Relaxed structures from a DFT study of Zn on Al's site next to interstitial H in AlN (P63mc)

They can include metastable forms, forms that only their symmetry keeps from distorting, and reference structures, such as a clean host or a free molecule. Many lattices were held, and may come from another functional. Learned potentials proposed many of the starting structures, and made any amorphous part.

A supercell with the defect (35 Al, 1 H, 36 N and 1 Zn atoms), relaxed in r2SCAN:
73
Lattice="-7.7678 -2.6908 -4.9789 7.7678 2.6908 -4.9789 4.6607 -8.0725 4.9789" pbc="T T T"
N -1.564 -0.896 -8.056
N 1.526 -0.887 -8.075
Al -0.011 -1.793 -7.467
Al -3.11 -1.735 -7.406
N 1.55 -4.504 -5.573
N 4.666 -4.479 -5.567
N 2.983 -1.866 -5.637
N -0.019 -1.791 -5.573
Zn 4.661 -0.897 -5.597
N 4.66 1.039 -5.638
N -1.544 -4.488 -5.523
N -3.111 -1.782 -5.523
Al 1.551 -6.287 -4.983
Al 4.664 -6.27 -4.982
Al -3.108 -3.587 -4.957
Al 0.019 -3.58 -4.982
Al 3.101 -3.592 -4.985
Al -1.547 -0.882 -4.979
Al 1.546 -0.903 -4.984
Al 6.21 1.805 -4.985
H 4.657 -0.898 -3.817
N -4.66 -6.305 -3.095
N -1.551 -6.303 -3.095
N 1.551 -6.281 -3.082
N 4.661 -6.273 -3.082
N 7.742 -6.268 -3.095
N 0.026 -3.577 -3.097
N 3.111 -3.583 -3.078
N 6.216 -3.578 -3.078
N -1.536 -0.879 -3.095
N 1.559 -0.9 -3.075
N 7.769 -0.899 -3.074
N -3.108 -3.588 -3.041
N 4.661 -0.897 -2.803
Al -3.104 -7.179 -2.487
Al 0 -7.18 -2.489
Al 3.109 -7.168 -2.496
Al 6.207 -7.175 -2.487
Al -4.718 -4.517 -2.536
Al -1.497 -4.515 -2.536
Al 1.56 -4.49 -2.49
Al 4.664 -4.482 -2.495
Al 7.765 -4.486 -2.489
Al -0.004 -1.793 -2.492
Al 9.326 -1.806 -2.489
Al -3.109 -1.729 -2.535
Al 3.056 -1.825 -2.426
Al 6.266 -1.822 -2.426
N -1.428 -4.553 -0.659
N -1.558 -9.867 -0.599
N 0.007 -7.19 -0.594
N 3.109 -7.169 -0.599
N 6.213 -7.178 -0.588
N 1.57 -4.488 -0.594
N 4.666 -4.486 -0.599
N 7.759 -4.478 -0.594
N 10.887 -4.469 -0.588
N -0.007 -1.796 -0.594
N 3.095 -1.801 -0.543
Al -0.017 -8.965 0.001
Al -1.542 -6.277 -0.006
Al 1.553 -6.281 -0.006
Al 4.662 -6.278 -0.004
Al 7.768 -6.273 -0.006
Al 0.01 -3.593 -0.005
Al 3.113 -3.607 0.001
Al 6.215 -3.601 0.001
Al 1.532 -0.89 -0.002
N 1.552 -6.287 1.896
N 4.665 -6.277 1.895
N 7.772 -6.284 1.901
Al 3.113 -7.167 2.493
Al 6.214 -7.177 2.483

A supercell with the defect (35 Al, 1 H, 36 N and 1 Zn atoms), relaxed in HSE06:
73
Lattice="-7.7678 -2.6908 -4.9789 7.7678 2.6908 -4.9789 4.6607 -8.0725 4.9789" pbc="T T T"
N -1.564 -0.896 -8.056
N 1.524 -0.886 -8.076
Al -0.012 -1.793 -7.468
Al -3.11 -1.735 -7.402
N 1.55 -4.505 -5.573
N 4.666 -4.478 -5.567
N 2.98 -1.867 -5.639
N -0.02 -1.791 -5.573
Zn 4.66 -0.898 -5.609
N 4.66 1.04 -5.639
N -1.545 -4.488 -5.52
N -3.111 -1.782 -5.519
Al 1.551 -6.287 -4.984
Al 4.664 -6.269 -4.982
Al -3.108 -3.587 -4.955
Al 0.02 -3.58 -4.983
Al 3.1 -3.592 -4.987
Al -1.546 -0.881 -4.979
Al 1.546 -0.904 -4.985
Al 6.209 1.805 -4.986
H 4.655 -0.897 -3.808
N -4.66 -6.307 -3.095
N -1.551 -6.304 -3.095
N 1.551 -6.281 -3.082
N 4.661 -6.273 -3.082
N 7.741 -6.268 -3.095
N 0.028 -3.576 -3.098
N 3.112 -3.582 -3.077
N 6.217 -3.577 -3.078
N -1.535 -0.878 -3.095
N 1.559 -0.9 -3.075
N 7.769 -0.9 -3.074
N -3.108 -3.588 -3.038
N 4.661 -0.897 -2.799
Al -3.104 -7.179 -2.487
Al 0.001 -7.181 -2.49
Al 3.109 -7.168 -2.497
Al 6.207 -7.175 -2.487
Al -4.722 -4.519 -2.538
Al -1.494 -4.517 -2.538
Al 1.561 -4.49 -2.491
Al 4.665 -4.482 -2.496
Al 7.765 -4.486 -2.49
Al -0.004 -1.792 -2.492
Al 9.326 -1.807 -2.489
Al -3.109 -1.726 -2.537
Al 3.056 -1.825 -2.423
Al 6.267 -1.821 -2.424
N -1.426 -4.553 -0.66
N -1.558 -9.866 -0.6
N 0.008 -7.19 -0.594
N 3.11 -7.169 -0.599
N 6.213 -7.178 -0.587
N 1.572 -4.488 -0.594
N 4.666 -4.486 -0.6
N 7.759 -4.477 -0.594
N 10.887 -4.468 -0.588
N -0.007 -1.796 -0.593
N 3.094 -1.801 -0.539
Al -0.018 -8.965 0.001
Al -1.541 -6.276 -0.007
Al 1.553 -6.282 -0.007
Al 4.662 -6.278 -0.005
Al 7.769 -6.273 -0.007
Al 0.011 -3.594 -0.007
Al 3.113 -3.609 0.001
Al 6.216 -3.602 0.001
Al 1.531 -0.889 -0.002
N 1.553 -6.287 1.895
N 4.665 -6.277 1.895
N 7.773 -6.285 1.901
Al 3.114 -7.167 2.493
Al 6.214 -7.177 2.483

A supercell with the defect (35 Al, 1 H, 36 N and 1 Zn atoms), relaxed in PBEsol:
73
Lattice="-7.7678 -2.6908 -4.9789 7.7678 2.6908 -4.9789 4.6607 -8.0725 4.9789" pbc="T T T"
N -1.563 -0.896 -8.056
N 1.526 -0.886 -8.075
Al -0.01 -1.792 -7.467
Al -3.11 -1.736 -7.406
N 1.552 -4.504 -5.572
N 4.666 -4.479 -5.565
N 2.989 -1.862 -5.634
N -0.017 -1.79 -5.572
Zn 4.66 -0.899 -5.609
N 4.66 1.03 -5.635
N -1.543 -4.488 -5.521
N -3.111 -1.782 -5.52
Al 1.551 -6.288 -4.983
Al 4.664 -6.27 -4.981
Al -3.107 -3.587 -4.96
Al 0.021 -3.579 -4.983
Al 3.103 -3.592 -4.985
Al -1.546 -0.881 -4.979
Al 1.547 -0.902 -4.983
Al 6.211 1.802 -4.985
H 4.656 -0.896 -3.832
N -4.659 -6.306 -3.094
N -1.552 -6.303 -3.094
N 1.551 -6.281 -3.081
N 4.661 -6.273 -3.082
N 7.741 -6.269 -3.094
N 0.027 -3.576 -3.096
N 3.111 -3.584 -3.077
N 6.216 -3.579 -3.078
N -1.535 -0.879 -3.094
N 1.558 -0.9 -3.075
N 7.77 -0.899 -3.074
N -3.108 -3.588 -3.042
N 4.661 -0.897 -2.803
Al -3.104 -7.179 -2.486
Al 0 -7.18 -2.489
Al 3.109 -7.168 -2.497
Al 6.207 -7.175 -2.486
Al -4.718 -4.517 -2.539
Al -1.497 -4.515 -2.539
Al 1.56 -4.491 -2.49
Al 4.664 -4.482 -2.495
Al 7.765 -4.486 -2.489
Al -0.004 -1.792 -2.492
Al 9.326 -1.806 -2.489
Al -3.109 -1.731 -2.537
Al 3.057 -1.824 -2.427
Al 6.266 -1.821 -2.427
N -1.434 -4.548 -0.656
N -1.558 -9.866 -0.6
N 0.006 -7.188 -0.593
N 3.109 -7.169 -0.599
N 6.212 -7.178 -0.586
N 1.569 -4.487 -0.593
N 4.666 -4.486 -0.599
N 7.76 -4.479 -0.593
N 10.886 -4.471 -0.586
N -0.006 -1.796 -0.593
N 3.095 -1.801 -0.54
Al -0.018 -8.964 0.001
Al -1.544 -6.276 -0.006
Al 1.552 -6.281 -0.006
Al 4.661 -6.277 -0.004
Al 7.768 -6.275 -0.006
Al 0.009 -3.592 -0.005
Al 3.113 -3.608 0
Al 6.216 -3.602 0
Al 1.532 -0.889 -0.002
N 1.552 -6.287 1.896
N 4.664 -6.277 1.896
N 7.771 -6.284 1.901
Al 3.113 -7.168 2.494
Al 6.213 -7.176 2.483

A supercell with the defect (35 Al, 1 H, 36 N and 1 Zn atoms), relaxed in RPBE:
73
Lattice="-7.7678 -2.6908 -4.9789 7.7678 2.6908 -4.9789 4.6607 -8.0725 4.9789" pbc="T T T"
N -1.563 -0.896 -8.056
N 1.525 -0.885 -8.075
Al -0.011 -1.792 -7.467
Al -3.11 -1.734 -7.406
N 1.551 -4.506 -5.572
N 4.666 -4.478 -5.566
N 2.978 -1.868 -5.635
N -0.02 -1.79 -5.573
Zn 4.66 -0.898 -5.599
N 4.66 1.043 -5.635
N -1.544 -4.487 -5.521
N -3.111 -1.782 -5.521
Al 1.55 -6.289 -4.984
Al 4.665 -6.269 -4.981
Al -3.107 -3.587 -4.959
Al 0.021 -3.579 -4.984
Al 3.101 -3.595 -4.985
Al -1.547 -0.881 -4.98
Al 1.543 -0.902 -4.983
Al 6.212 1.805 -4.985
H 4.656 -0.897 -3.822
N -4.659 -6.306 -3.094
N -1.552 -6.304 -3.094
N 1.55 -6.282 -3.081
N 4.661 -6.273 -3.082
N 7.74 -6.269 -3.094
N 0.028 -3.575 -3.097
N 3.112 -3.584 -3.078
N 6.216 -3.578 -3.078
N -1.534 -0.878 -3.095
N 1.558 -0.899 -3.075
N 7.77 -0.898 -3.074
N -3.108 -3.588 -3.044
N 4.661 -0.897 -2.802
Al -3.104 -7.179 -2.486
Al 0 -7.18 -2.489
Al 3.109 -7.168 -2.497
Al 6.206 -7.175 -2.486
Al -4.719 -4.517 -2.539
Al -1.496 -4.515 -2.539
Al 1.56 -4.491 -2.49
Al 4.665 -4.482 -2.496
Al 7.765 -4.486 -2.49
Al -0.004 -1.792 -2.492
Al 9.326 -1.806 -2.489
Al -3.109 -1.729 -2.537
Al 3.055 -1.826 -2.427
Al 6.268 -1.822 -2.427
N -1.424 -4.554 -0.656
N -1.558 -9.866 -0.6
N 0.008 -7.19 -0.593
N 3.109 -7.169 -0.599
N 6.212 -7.178 -0.586
N 1.572 -4.488 -0.593
N 4.667 -4.486 -0.6
N 7.758 -4.477 -0.594
N 10.888 -4.468 -0.587
N -0.006 -1.796 -0.593
N 3.095 -1.801 -0.54
Al -0.018 -8.966 0
Al -1.542 -6.279 -0.006
Al 1.553 -6.281 -0.007
Al 4.661 -6.277 -0.005
Al 7.766 -6.272 -0.006
Al 0.013 -3.592 -0.005
Al 3.115 -3.608 0
Al 6.215 -3.601 0
Al 1.532 -0.889 -0.003
N 1.552 -6.287 1.896
N 4.664 -6.277 1.895
N 7.771 -6.285 1.901
Al 3.113 -7.167 2.494
Al 6.213 -7.176 2.482
